Relaxed crystal structures

NaHgBi (P63mc), relaxed in r2SCAN:
{"group": "P6_3mc", "cell": {"a": 4.946, "c": 7.982}, "sites": [["Na", "2a", 0, 0, 0.2], ["Hg", "2b", "1/3", "2/3", 0.028], ["Bi", "2b", "1/3", "2/3", 0.4165]]}

Li3TlBi2 (P-3m1), relaxed in r2SCAN:
{"group": "P-3m1", "cell": {"a": 5.04, "c": 6.174}, "sites": [["Li", "1a", 0, 0, 0], ["Li", "2d", "1/3", "2/3", 0.32], ["Tl", "1b", 0, 0, 0.5], ["Bi", "2d", "1/3", "2/3", 0.8196]]}

NaLiHg2Bi2 (P-3m1), relaxed in r2SCAN:
{"group": "P-3m1", "cell": {"a": 4.826, "c": 8.182}, "sites": [["Li", "1a", 0, 0, 0], ["Hg", "2d", "1/3", "2/3", 0.1523], ["Na", "1b", 0, 0, 0.5], ["Bi", "2d", "1/3", "2/3", 0.7356]]}

KNaHg2Bi2 (P-4m2), relaxed in r2SCAN:
{"group": "P-4m2", "cell": {"a": 5.111, "c": 7.2}, "sites": [["Na", "1a", 0, 0, 0], ["K", "1c", 0.5, 0.5, 0.5], ["Bi", "1b", 0.5, 0.5, 0], ["Bi", "1d", 0, 0, 0.5], ["Hg", "2g", 0, 0.5, 0.2367]]}

Li3AcBi2 (P-3m1), relaxed in r2SCAN:
{"group": "P-3m1", "cell": {"a": 4.804, "c": 7.815}, "sites": [["Li", "1a", 0, 0, 0], ["Li", "2d", "1/3", "2/3", 0.1375], ["Ac", "1b", 0, 0, 0.5], ["Bi", "2d", "1/3", "2/3", 0.7643]]}
